Relaxed surfaces of Sb3Ag4Li5 (P3m1)

Miller indices refer to the conventional cell with roughly a = 4.7 Å, c = 11.5 Å. A slab's termination, or an adsorbate's site, needn't be the most stable one. Unless it was free, the lattice is the bulk crystal's, which may come from another functional.

A (0001) slab (8 Ag, 10 Li and 6 Sb atoms), relaxed in r2SCAN with the first 10 atoms held:
24
Lattice="4.7049 0 0 0 8.1491 0 0 0 25.9599" pbc="T T F"
Li 0 0 11.192
Li 2.352 4.075 11.192
Ag 2.352 1.358 11.932
Ag 0 5.433 11.932
Sb 0 2.716 12.95
Sb 2.352 6.791 12.95
Ag 0 0 14.052
Ag 2.352 4.075 14.052
Li 2.352 1.358 14.82
Li 0 5.433 14.82
Li 2.352 6.773 7.586
Ag 2.352 4.019 8.555
Ag 0 8.131 8.582
Sb 0 5.423 8.909
Sb 2.352 1.294 9.063
Li 0 2.697 9.671
Li 2.352 6.752 10.206
Ag 0 2.708 15.682
Ag 2.352 6.002 16.486
Sb 0 7.58 16.806
Sb 2.352 3.283 17.291
Li 2.352 0.426 17.607
Li 0 4.912 17.705
Li 0 1.907 18.171

A (0001) slab (4 Ag, 5 Li and 3 Sb atoms), relaxed in r2SCAN with the first 4 atoms held:
12
Lattice="4.7049 0 0 -2.3525 4.0746 0 0 0 24.9646" pbc="T T F"
Li 0 0 11.192
Ag 2.352 1.358 11.932
Sb 0 2.716 12.95
Ag 0 0 14.052
Li 0 2.716 7.451
Ag 0 0 8.409
Sb 2.352 1.358 8.798
Li 0 2.716 10.177
Li 2.352 1.358 15.012
Sb 0 0 16.847
Ag 0 2.716 16.843
Li 2.352 1.358 17.854

A (10-14) slab (20 Ag, 25 Li and 15 Sb atoms), relaxed in r2SCAN with the first 12 atoms held:
60
Lattice="4.7049 0 0 0 19.9816 0 0 0 24.0123" pbc="T T F"
Ag 0 14.953 11.916
Li 2.352 19.948 11.914
Ag 0 1.704 12.017
Li 0 4.993 11.959
Li 2.352 6.677 11.985
Sb 2.352 10 11.975
Li 0 11.672 11.985
Sb 2.352 16.651 11.961
Sb 2.352 3.402 12.063
Ag 0 8.407 12.076
Li 2.352 13.418 12.098
Ag 0 18.396 12.074
Sb 2.352 3.408 6.868
Sb 2.352 16.582 7.11
Sb 2.352 9.919 7.15
Li 0 11.314 7.22
Li 2.352 6.679 7.28
Li 0 18.03 7.268
Li 2.352 0.272 7.479
Li 2.352 13.487 7.509
Ag 0 1.985 7.606
Ag 0 4.839 7.619
Ag 0 8.521 7.645
Ag 0 15.247 7.704
Ag 2.352 18.218 9.42
Ag 2.352 2.036 9.502
Ag 2.352 4.966 9.581
Li 2.352 8.409 9.559
Ag 2.352 11.55 9.56
Sb 0 13.221 9.578
Li 2.352 15.111 9.628
Sb 0 19.966 9.551
Sb 0 6.681 9.733
Li 0 10.087 9.773
Li 0 3.385 9.877
Li 0 16.839 9.866
Li 0 10.057 14.121
Li 0 16.733 14.124
Li 0 3.498 14.208
Sb 0 13.316 14.305
Li 2.352 1.796 14.367
Sb 0 6.645 14.398
Li 2.352 8.476 14.402
Ag 2.352 11.464 14.447
Ag 2.352 4.997 14.49
Ag 2.352 15.291 14.488
Sb 0 19.953 14.489
Ag 2.352 18.248 14.64
Ag 0 11.418 16.35
Ag 0 2.006 16.385
Ag 0 8.563 16.364
Ag 0 15.254 16.351
Li 2.352 0.268 16.574
Li 2.352 6.896 16.594
Li 2.352 13.389 16.557
Li 0 4.792 16.739
Li 0 18.025 16.713
Sb 2.352 3.368 16.854
Sb 2.352 9.981 17.036
Sb 2.352 16.59 17.061

A (10-12) slab (16 Ag, 20 Li and 12 Sb atoms), relaxed in r2SCAN with the first 20 atoms held:
48
Lattice="4.7049 0 0 0 14.1435 0 0 0 28.3743" pbc="T T F"
Li 0 0.782 11.659
Ag 2.352 7.885 11.681
Li 0 6.213 12.164
Sb 2.352 13.346 12.207
Ag 2.352 4.802 12.831
Ag 0 11.877 12.833
Sb 0 3.119 13.307
Li 2.352 10.216 13.324
Ag 2.352 1.504 13.83
Li 0 8.619 13.861
Li 0 0.117 14.514
Sb 2.352 7.154 14.489
Ag 0 5.538 15.012
Li 2.352 12.578 14.989
Li 2.352 3.865 15.494
Sb 0 10.998 15.537
Ag 0 2.455 16.162
Ag 2.352 9.529 16.163
Sb 2.352 0.772 16.637
Li 0 7.868 16.654
Li 0 13.158 7.254
Sb 2.352 11.612 7.723
Li 2.352 2.872 8.194
Ag 0 10.516 8.645
Sb 0 1.432 8.881
Li 2.352 8.796 8.925
Ag 2.352 14.04 9.284
Ag 0 4.021 9.683
Ag 0 7.045 9.657
Sb 2.352 5.519 9.945
Li 0 12.777 10.047
Li 2.352 11.091 10.488
Li 2.352 2.552 10.96
Sb 0 9.446 11.212
Li 2.352 6.268 17.181
Ag 0 13.244 17.335
Li 2.352 11.903 17.536
Ag 2.352 3.075 18.224
Sb 0 4.636 18.2
Li 0 10.41 18.272
Li 0 1.475 18.97
Sb 2.352 8.634 19.112
Ag 0 7.198 19.233
Ag 2.352 14.014 19.28
Li 2.352 5.495 19.783
Ag 2.352 11.21 20.08
Sb 0 12.72 20.258
Li 0 9.759 20.818

A (11-20) slab (20 Ag, 25 Li and 15 Sb atoms), relaxed in r2SCAN with the first 12 atoms held:
60
Lattice="8.1491 0 0 0 11.5599 0 0 0 23.8098" pbc="T T F"
Sb 0 0.066 11.905
Li 5.433 0.901 11.905
Li 2.716 1.896 11.905
Ag 0 2.971 11.905
Sb 5.433 3.811 11.905
Li 2.716 4.786 11.905
Li 0 5.888 11.905
Ag 5.433 6.628 11.905
Sb 2.716 7.647 11.905
Ag 0 8.748 11.905
Li 5.433 9.517 11.905
Ag 2.716 10.605 11.905
Sb 2.925 7.611 6.786
Sb 0.171 11.415 7.025
Sb 5.556 3.656 7.09
Li 3.044 4.838 7.086
Li 5.784 0.91 7.182
Li 8.031 5.568 7.271
Li 2.715 1.644 7.416
Li 5.527 9.297 7.443
Ag 5.335 6.368 7.503
Ag 0.369 8.607 7.526
Ag 2.697 10.309 7.546
Ag 8.058 2.583 7.602
Ag 1.701 6.469 9.211
Li 1.447 0.614 9.534
Ag 4.344 2.605 9.516
Sb 1.603 3.659 9.503
Sb 7 7.409 9.547
Ag 4.109 8.058 9.48
Ag 7.141 10.37 9.503
Sb 4.324 11.324 9.535
Li 6.915 4.45 9.554
Li 4.216 5.288 9.648
Li 6.88 1.516 9.698
Li 1.616 9.279 9.781
Li 1.616 9.279 14.029
Li 6.88 1.516 14.112
Li 4.216 5.288 14.162
Li 1.447 0.614 14.275
Ag 4.344 2.605 14.294
Sb 1.603 3.659 14.307
Li 6.915 4.45 14.256
Sb 7 7.409 14.263
Ag 4.109 8.058 14.33
Ag 7.141 10.37 14.306
Sb 4.324 11.324 14.275
Ag 1.701 6.469 14.599
Ag 8.058 2.583 16.208
Ag 5.335 6.368 16.307
Ag 0.369 8.607 16.284
Ag 2.697 10.309 16.264
Li 2.715 1.644 16.394
Li 5.527 9.297 16.366
Li 8.031 5.568 16.539
Li 5.784 0.91 16.628
Sb 5.556 3.656 16.72
Li 3.044 4.838 16.724
Sb 0.171 11.415 16.785
Sb 2.925 7.611 17.023

A (10-13) slab (32 Ag, 40 Li and 24 Sb atoms), relaxed in r2SCAN with the first 36 atoms held:
96
Lattice="9.4098 0 0 2.3525 16.8241 0 0 0 25.5986" pbc="T T F"
Li 4.705 11.219 10.832
Li 9.41 11.219 10.832
Li 2.352 9.549 11.042
Li 7.057 9.549 11.042
Sb 4.705 7.988 11.369
Sb 9.41 7.988 11.369
Ag 2.352 6.3 11.561
Ag 7.057 6.3 11.561
Li 4.705 4.565 11.703
Li 9.41 4.565 11.703
Ag 2.352 3.05 12.078
Ag 7.057 3.05 12.078
Sb 4.705 1.307 12.211
Sb 9.41 1.307 12.211
Ag 4.705 16.444 12.404
Ag 9.41 16.444 12.404
Li 2.352 14.949 12.799
Li 7.057 14.949 12.799
Li 4.705 13.205 12.932
Li 9.41 13.205 12.932
Sb 2.352 11.548 13.157
Sb 7.057 11.548 13.157
Ag 4.705 9.984 13.48
Ag 9.41 9.984 13.48
Li 2.352 8.259 13.632
Li 7.057 8.259 13.632
Li 4.705 6.588 13.842
Li 9.41 6.588 13.842
Sb 2.352 5.028 14.168
Sb 7.057 5.028 14.168
Ag 4.705 3.34 14.36
Ag 9.41 3.34 14.36
Li 2.352 1.605 14.502
Li 7.057 1.605 14.502
Ag 4.705 0.09 14.877
Ag 9.41 0.09 14.877
Li 2.331 1.982 7.071
Li 6.917 2.058 7.2
Sb 9.337 0.686 7.378
Sb 4.617 0.609 7.6
Li 9.332 3.807 7.699
Li 4.569 12.134 8.186
Li 9.312 12.124 8.21
Ag 4.504 3.319 8.338
Li 2.248 14.444 8.287
Li 6.991 14.367 8.291
Ag 4.567 16.236 8.291
Sb 2.232 10.725 8.375
Sb 6.945 10.774 8.407
Ag 9.394 16.336 8.397
Li 2.193 7.661 8.904
Li 6.884 7.671 8.909
Ag 9.268 9.336 8.928
Ag 4.578 9.381 8.955
Sb 6.967 4.46 9.219
Sb 2.11 4.41 9.31
Ag 9.232 6.129 9.294
Ag 4.473 5.975 9.383
Ag 8.737 2.177 9.678
Li 2.728 1.574 9.888
Li 6.058 1.711 9.876
Li 2.347 16.348 10.133
Li 6.974 16.167 10.218
Sb 4.646 14.367 10.308
Sb 9.397 14.373 10.327
Ag 2.327 12.674 10.533
Ag 7.04 12.731 10.565
Sb 4.735 15.228 14.996
Sb 9.384 15.192 15.019
Ag 2.368 13.517 15.263
Li 9.902 11.623 15.41
Ag 7.13 13.266 15.381
Li 3.491 11.09 15.614
Li 6.866 10.552 15.77
Ag 2.293 7.066 16.041
Ag 7.033 7.066 16.049
Sb 9.356 8.523 16.132
Sb 4.676 8.47 16.19
Li 4.678 5.264 16.292
Li 9.365 5.262 16.288
Li 2.325 3.42 16.686
Li 7.024 3.412 16.686
Ag 2.326 0.6 16.817
Ag 7.031 0.568 16.822
Ag 4.725 13.359 16.982
Sb 4.681 2.095 17.077
Sb 9.378 2.099 17.067
Ag 9.372 13.552 17.225
Li 6.994 15.399 17.244
Li 2.369 15.404 17.297
Li 2.27 9.397 17.685
Ag 9.259 10.78 17.74
Ag 4.796 10.715 17.829
Sb 2.327 12.272 18.05
Li 7.066 9.123 18.061
Sb 7.023 12.336 18.285
